Relaxed structures: Fm-3m BaF2(111) on P63/mmc MoS2(0001)

4 cells of BaF2(111) on 7 of MoS2(0001), with [1-10] along [5-4-10]; the film is strained by −3.5% and −3.5% in the plane and +3.2% along its normal. The learned potential PET-MAD placed the film on the substrate, for up to three pairs of terminations. DFT then relaxed up to 6 Å on each side of the interface, with the rest of the substrate held and the rest of the film rigid, and the same atoms of each slab alone.

The strained slab of Fm-3m BaF2(111) alone (24 Ba and 48 F atoms), relaxed in r2SCAN+rVV10:
72
Lattice="-1.5874 8.2483 0 -6.3495 -5.4989 0 0 0 33.6" pbc="T T F"
F -4.651 -0.809 6.694
F -1.477 1.94 6.693
F -5.447 3.315 6.694
F -2.271 6.065 6.693
Ba -6.242 -5.392 7.623
Ba -3.065 -2.643 7.622
Ba -7.034 -1.268 7.621
Ba -3.86 1.482 7.623
F -5.445 -3.1 8.611
F -2.272 -0.351 8.611
F -6.24 1.023 8.611
F -3.063 3.774 8.61
F -6.24 -5.388 10.306
F -3.063 -2.64 10.305
F -7.032 -1.266 10.304
F -3.858 1.485 10.304
Ba -5.446 -3.098 11.289
Ba -2.272 -0.348 11.289
Ba -6.24 1.026 11.288
Ba -3.064 3.775 11.288
F -4.651 -0.806 12.268
F -1.476 1.944 12.268
F -5.445 3.318 12.268
F -2.27 6.068 12.268
F -5.444 -3.097 13.996
F -2.269 -0.347 13.996
F -6.238 1.028 13.996
F -3.063 3.777 13.996
Ba -4.65 -0.806 14.966
Ba -1.476 1.944 14.966
Ba -5.444 3.318 14.966
Ba -2.269 6.068 14.966
F -6.238 -5.388 15.936
F -3.064 -2.639 15.936
F -7.032 -1.264 15.936
F -3.857 1.485 15.936
F -4.65 -0.805 17.664
F -1.476 1.944 17.664
F -5.444 3.319 17.664
F -2.269 6.068 17.664
Ba -6.238 -5.388 18.634
Ba -3.063 -2.639 18.634
Ba -7.032 -1.264 18.634
Ba -3.857 1.485 18.634
F -5.445 -3.097 19.604
F -2.27 -0.348 19.604
F -6.238 1.027 19.604
F -3.064 3.777 19.604
F -6.238 -5.388 21.332
F -3.063 -2.638 21.332
F -7.032 -1.263 21.332
F -3.857 1.486 21.332
Ba -5.446 -3.098 22.311
Ba -2.271 -0.348 22.311
Ba -6.239 1.026 22.311
Ba -3.065 3.776 22.311
F -4.65 -0.805 23.295
F -1.475 1.945 23.295
F -5.444 3.32 23.295
F -2.269 6.069 23.295
F -5.445 -3.098 24.989
F -2.27 -0.349 24.989
F -6.238 1.026 24.989
F -3.064 3.775 24.989
Ba -4.651 -0.808 25.977
Ba -1.476 1.941 25.977
Ba -5.445 3.316 25.977
Ba -2.27 6.065 25.977
F -6.238 -5.388 26.907
F -3.063 -2.638 26.907
F -7.032 -1.264 26.907
F -3.857 1.486 26.907
